Relaxed structures: I41/a CaZnF4(001) on I-4 Cu2ZnSnS4(001)

2 cells of CaZnF4(001) on 2 of Cu2ZnSnS4(001), with [110] along [110]; the film is strained by +3.0% and +3.0% in the plane and −2.0% along its normal. The learned potential PET-MAD placed the film on the substrate, for up to three pairs of terminations. DFT then relaxed up to 6 Å on each side of the interface, with the rest of the substrate held and the rest of the film rigid, and the same atoms of each slab alone.

The interface (14 Ca, 20 Cu, 56 F, 40 S, 10 Sn and 24 Zn atoms), relaxed in r2SCAN+rVV10:
164
Lattice="5.3958 5.3958 0 -5.3958 5.3958 0 0 0 60.48" pbc="T T F"
Cu 2.668 2.717 7.814
Zn 0.033 10.752 7.986
S -1.291 3.991 8.374
S 1.276 6.786 8.369
S 1.306 1.464 8.769
S -1.312 9.31 8.765
Cu -0.228 2.874 9.986
Sn -2.445 5.202 9.961
Sn 2.458 5.595 9.951
Cu 0.237 7.917 9.983
S -1.304 1.371 11.357
S 1.247 4.002 11.355
S -1.238 6.794 11.361
S 1.303 9.428 11.353
Zn 2.698 2.699 12.635
Cu 5.391 5.397 12.647
Zn -2.701 2.701 12.664
Cu 0.001 5.392 12.678
S -1.393 4.125 13.954
S 4.003 4.125 13.954
S -4.003 6.666 13.954
S 1.393 6.666 13.954
Sn 0 2.698 15.346
Cu -2.698 5.396 15.346
Cu 2.698 5.396 15.346
Sn 0 8.094 15.346
S -3.968 4.091 16.739
S 1.427 4.091 16.739
S -1.427 6.701 16.739
S 3.968 6.701 16.739
Zn 0 0 18.038
Cu -2.698 2.698 18.038
Cu 2.698 2.698 18.038
Zn 0 5.396 18.038
S 1.305 1.427 19.338
S -1.305 3.968 19.338
S 1.305 6.823 19.338
S -1.305 9.364 19.338
Cu 0 2.698 20.731
Sn -2.698 5.396 20.731
Sn 2.698 5.396 20.731
Cu 0 8.094 20.731
S -1.27 1.393 22.123
S 1.27 4.003 22.123
S -1.27 6.789 22.123
S 1.27 9.399 22.123
Cu 0 0 23.423
Zn -2.698 2.698 23.423
Zn 2.698 2.698 23.423
Cu 0 5.396 23.423
S -1.393 4.125 24.723
S 4.003 4.125 24.723
S -4.003 6.666 24.723
S 1.393 6.666 24.723
Sn 0 2.698 26.115
Cu -2.698 5.396 26.115
Cu 2.698 5.396 26.115
Sn 0 8.094 26.115
S -3.968 4.091 27.508
S 1.427 4.091 27.508
S -1.427 6.701 27.508
S 3.968 6.701 27.508
Zn 0 0 28.806
Cu 2.697 2.697 28.79
Zn -0.001 5.395 28.827
Cu 2.697 8.093 28.818
S 1.236 1.512 30.083
S -1.35 3.997 30.138
S 1.348 6.793 30.139
S -1.237 9.279 30.083
Sn 2.75 5.277 31.474
Sn -2.753 5.513 31.474
Cu -0.011 2.805 31.576
Cu 0.009 7.989 31.575
S -1.172 1.217 32.88
S 1.168 9.575 32.882
S 1.484 3.879 32.994
Cu -0.002 5.385 33.028
S -1.477 6.902 32.994
Zn 2.693 8.091 33.432
F 1.263 1.556 34.894
F -1.537 3.657 34.857
F 1.529 7.127 34.855
F -1.268 9.232 34.894
Zn -0.037 2.667 35.644
Zn 0.024 8.111 35.643
Ca 2.715 5.299 35.72
Ca -2.73 5.479 35.721
F 0.901 4.128 36.517
F -0.916 6.651 36.516
F -1.026 1.272 36.589
F 1.013 9.506 36.592
F -1.769 4.136 37.459
F 3.608 4.1 37.497
F 1.753 6.644 37.457
F -3.626 6.678 37.496
Ca -0.008 5.39 38.342
Ca 5.387 5.389 38.346
Zn 2.689 8.088 38.346
Zn 2.689 2.692 38.443
F -1.286 1.748 39.293
F 1.252 3.651 39.3
F -1.269 7.129 39.299
F 1.269 9.032 39.294
F -1.308 4.437 40.086
F 4.087 4.437 40.086
F -4.103 6.343 40.084
F 1.293 6.343 40.084
Ca -0.009 2.69 41.044
Zn -2.708 5.388 41.045
Zn 2.688 5.388 41.045
Ca -0.009 8.086 41.044
F -3.66 3.989 42.003
F 1.736 3.989 42.003
F -1.751 6.782 42.007
F 3.645 6.782 42.007
F 0.947 1.386 42.757
F -0.961 3.989 42.76
F 0.947 6.781 42.757
F -0.961 9.384 42.76
Ca 2.689 2.689 43.719
Zn -0.009 5.387 43.72
Zn 5.387 5.387 43.72
Ca 2.689 8.085 43.719
F -4.007 4.435 44.679
F 1.389 4.435 44.679
F -1.402 6.345 44.681
F 3.994 6.345 44.681
F 1.389 1.739 45.436
F -1.405 3.645 45.434
F 1.39 7.135 45.436
F -1.405 9.041 45.434
Zn -0.01 2.69 46.395
Ca -2.707 5.388 46.394
Ca 2.689 5.388 46.394
Zn -0.01 8.086 46.395
F -0.962 1.291 47.353
F 0.947 4.084 47.357
F -0.962 6.687 47.353
F 0.947 9.479 47.357
F -1.755 4.12 48.147
F 3.641 4.12 48.147
F -3.656 6.653 48.151
F 1.74 6.653 48.151
Zn 2.686 2.691 49.054
Ca -0.009 5.387 49.114
Ca 5.386 5.387 49.114
Zn 2.686 8.087 49.054
F -1.261 1.78 49.954
F 1.25 3.612 49.96
F -1.261 7.176 49.954
F 1.25 9.008 49.96
F -1.296 4.426 50.921
F 4.099 4.426 50.921
F -4.119 6.361 50.919
F 1.277 6.361 50.919
Ca -0.013 2.691 51.693
Ca -0.013 8.086 51.693
Zn -2.713 5.388 51.899
Zn 2.683 5.388 51.899
F -3.851 4.061 52.646
F 1.545 4.061 52.646
F -1.581 6.723 52.643
F 3.815 6.723 52.643

The strained slab of I41/a CaZnF4(001) alone (14 Ca, 56 F and 14 Zn atoms), relaxed in r2SCAN+rVV10:
84
Lattice="5.3958 5.3958 0 -5.3958 5.3958 0 0 0 32" pbc="T T F"
F 1.323 1.565 7.074
F -1.339 3.834 7.076
F 1.324 6.959 7.074
F -1.337 9.228 7.074
Zn -0.011 2.696 7.82
Zn -0.01 8.091 7.819
Ca -2.71 5.393 8.026
Ca 2.688 5.391 8.026
F -0.974 1.281 8.797
F 0.962 4.102 8.8
F -0.974 6.677 8.797
F 0.963 9.496 8.801
F -1.788 4.13 9.76
F 3.607 4.131 9.762
F -3.62 6.642 9.764
F 1.774 6.642 9.762
Ca -0.013 5.391 10.605
Ca 5.383 5.391 10.605
Zn 2.685 2.694 10.664
Zn 2.685 8.089 10.663
F -1.278 1.743 11.569
F 1.254 3.642 11.568
F -1.278 7.139 11.569
F 1.254 9.038 11.568
F -1.312 4.438 12.366
F 4.084 4.438 12.366
F -4.106 6.344 12.363
F 1.289 6.344 12.363
Ca -0.012 2.692 13.323
Zn -2.712 5.389 13.324
Zn 2.684 5.389 13.324
Ca -0.012 8.087 13.323
F -3.663 3.99 14.283
F 1.732 3.99 14.283
F -1.754 6.783 14.286
F 3.642 6.783 14.286
F 0.943 1.387 15.036
F -0.965 3.99 15.04
F 0.943 6.782 15.036
F -0.965 9.386 15.04
Ca 2.686 2.69 15.998
Zn -0.012 5.388 15.999
Zn 5.384 5.388 15.999
Ca 2.686 8.086 15.998
F -4.011 4.436 16.959
F 1.385 4.436 16.959
F -1.405 6.346 16.961
F 3.99 6.346 16.961
F 1.386 1.74 17.716
F -1.409 3.646 17.713
F 1.386 7.136 17.716
F -1.409 9.042 17.713
Zn -0.014 2.691 18.675
Ca -2.71 5.389 18.674
Ca 2.686 5.389 18.674
Zn -0.014 8.087 18.675
F -0.966 1.292 19.633
F 0.944 4.085 19.636
F -0.966 6.688 19.633
F 0.944 9.48 19.636
F -1.758 4.121 20.427
F 3.638 4.121 20.427
F -3.659 6.654 20.431
F 1.737 6.654 20.431
Zn 2.683 2.692 21.334
Zn 2.683 8.088 21.334
Ca -0.013 5.388 21.393
Ca 5.383 5.388 21.393
F -1.265 1.782 22.234
F 1.247 3.613 22.24
F -1.265 7.177 22.234
F 1.247 9.009 22.24
F -1.3 4.427 23.201
F 4.096 4.427 23.201
F -4.122 6.362 23.199
F 1.273 6.362 23.199
Ca -0.017 2.692 23.972
Ca -0.017 8.087 23.972
Zn -2.716 5.389 24.179
Zn 2.68 5.389 24.179
F -3.855 4.062 24.926
F 1.541 4.062 24.926
F -1.584 6.724 24.922
F 3.811 6.724 24.922

The interface (14 Ca, 20 Cu, 56 F, 40 S, 10 Sn and 24 Zn atoms), relaxed in r2SCAN+rVV10:
164
Lattice="5.3958 5.3958 0 -5.3958 5.3958 0 0 0 60.48" pbc="T T F"
Sn -2.011 4.812 7.559
Cu -0.123 2.827 8.478
S 1.45 4.235 8.677
S 3.944 6.588 8.678
S -4.053 4.078 8.779
S -1.204 6.821 8.76
Zn 2.673 2.724 9.849
Cu 0.039 0.102 9.95
Zn 2.616 7.963 9.934
Cu -0.026 5.345 10.011
S 4.023 4.155 11.294
S -3.949 6.685 11.349
S -1.45 4.073 11.364
S 1.371 6.588 11.384
Sn 0.007 2.693 12.691
Cu -2.689 5.389 12.733
Cu 2.738 5.356 12.727
Sn -0.009 8.102 12.675
S -3.968 4.091 14.125
S 1.427 4.091 14.125
S -1.427 6.701 14.125
S 3.968 6.701 14.125
Zn 0 0 15.425
Cu -2.698 2.698 15.425
Cu 2.698 2.698 15.425
Zn 0 5.396 15.425
S 1.305 1.427 16.725
S -1.305 3.968 16.725
S 1.305 6.823 16.725
S -1.305 9.364 16.725
Cu 0 2.698 18.117
Sn -2.698 5.396 18.117
Sn 2.698 5.396 18.117
Cu 0 8.094 18.117
S -1.27 1.393 19.509
S 1.27 4.003 19.509
S -1.27 6.789 19.509
S 1.27 9.399 19.509
Cu 0 0 20.809
Zn -2.698 2.698 20.809
Zn 2.698 2.698 20.809
Cu 0 5.396 20.809
S -1.393 4.125 22.109
S 4.003 4.125 22.109
S -4.003 6.666 22.109
S 1.393 6.666 22.109
Sn 0 2.698 23.502
Cu -2.698 5.396 23.502
Cu 2.698 5.396 23.502
Sn 0 8.094 23.502
S -3.968 4.091 24.894
S 1.427 4.091 24.894
S -1.427 6.701 24.894
S 3.968 6.701 24.894
Zn 0 0 26.194
Cu -2.698 2.698 26.194
Cu 2.698 2.698 26.194
Zn 0 5.396 26.194
S 1.305 1.427 27.494
S -1.305 3.968 27.494
S 1.305 6.823 27.494
S -1.305 9.364 27.494
Cu 0.015 8.108 28.82
Sn -2.708 5.377 28.858
Sn 2.692 5.408 28.907
Cu -0.009 2.698 28.988
S -1.19 6.725 30.144
S 1.256 9.39 30.205
S -1.348 1.37 30.413
S 1.318 4.044 30.393
Zn -2.488 8.042 31.5
Cu -0.135 10.589 31.591
Cu -0.002 5.514 31.702
Zn 2.519 8.085 31.665
S 1.312 1.319 32.589
S -1.461 4.067 32.914
S 0.685 7.313 33.017
S -0.813 8.913 32.952
Cu -2.346 5.937 33.63
Sn 0.716 3.341 33.851
F -0.538 1.954 35.111
F -3.749 4.759 35.076
F -1.359 6.885 35.237
F 2.301 5.64 35.274
Zn 0.501 6.277 35.571
Zn 0.692 0.695 36.009
Ca -2.238 3.367 35.951
Ca 3.254 3.624 35.986
F -0.343 4.662 36.531
F 1.253 7.737 36.708
F 1.546 2.216 36.828
F -0.499 10.271 36.913
F -3.131 4.862 37.639
F -1.34 2.231 37.715
F 2.269 4.711 37.768
F -1.301 7.767 37.752
Ca 0.463 3.53 38.543
Zn 3.178 6.161 38.643
Zn -2.215 6.297 38.587
Ca 0.498 8.918 38.597
F 1.731 1.78 39.53
F -0.788 5.293 39.455
F 1.759 7.164 39.515
F 4.608 5.257 39.575
F -0.819 2.571 40.319
F -3.614 4.477 40.316
F 1.782 4.477 40.316
F -0.819 7.966 40.319
Ca 0.481 0.824 41.277
Zn -2.219 3.522 41.277
Zn 3.177 3.521 41.277
Ca 0.481 6.22 41.277
F -1.261 4.915 42.239
F 4.135 4.915 42.239
F -3.171 7.518 42.236
F 2.225 7.518 42.236
F -0.472 2.122 42.993
F -3.96 4.915 42.989
F 1.436 4.915 42.989
F -0.472 7.518 42.993
Zn 0.481 3.521 43.952
Ca -2.217 6.218 43.951
Ca 3.179 6.218 43.951
Zn 0.481 8.917 43.952
F 1.878 2.568 44.912
F -0.913 4.479 44.914
F 1.878 7.964 44.912
F -0.913 9.875 44.914
F -0.916 1.779 45.666
F -3.517 5.269 45.669
F 1.879 5.269 45.669
F -0.916 7.175 45.666
Zn 0.479 0.824 46.628
Ca -2.217 3.522 46.627
Ca 3.179 3.522 46.627
Zn 0.479 6.219 46.628
F 1.437 2.217 47.589
F -0.473 4.82 47.586
F 1.437 7.613 47.589
F -0.473 10.216 47.586
F -1.265 2.254 48.38
F -3.166 4.787 48.383
F 2.229 4.787 48.383
F -1.265 7.649 48.38
Ca 0.48 3.521 49.346
Zn -2.22 6.221 49.287
Zn 3.176 6.221 49.287
Ca 0.48 8.916 49.346
F 1.74 1.745 50.193
F -0.772 5.31 50.187
F 4.624 5.31 50.187
F 1.74 7.141 50.193
F -0.807 2.56 51.154
F -3.629 4.495 51.152
F 1.766 4.495 51.152
F -0.807 7.955 51.154
Ca 0.476 0.824 51.925
Ca 0.476 6.22 51.925
Zn -2.223 3.521 52.132
Zn 3.172 3.521 52.132
F 2.034 2.194 52.879
F -1.092 4.857 52.875
F 4.304 4.857 52.875
F 2.034 7.59 52.879
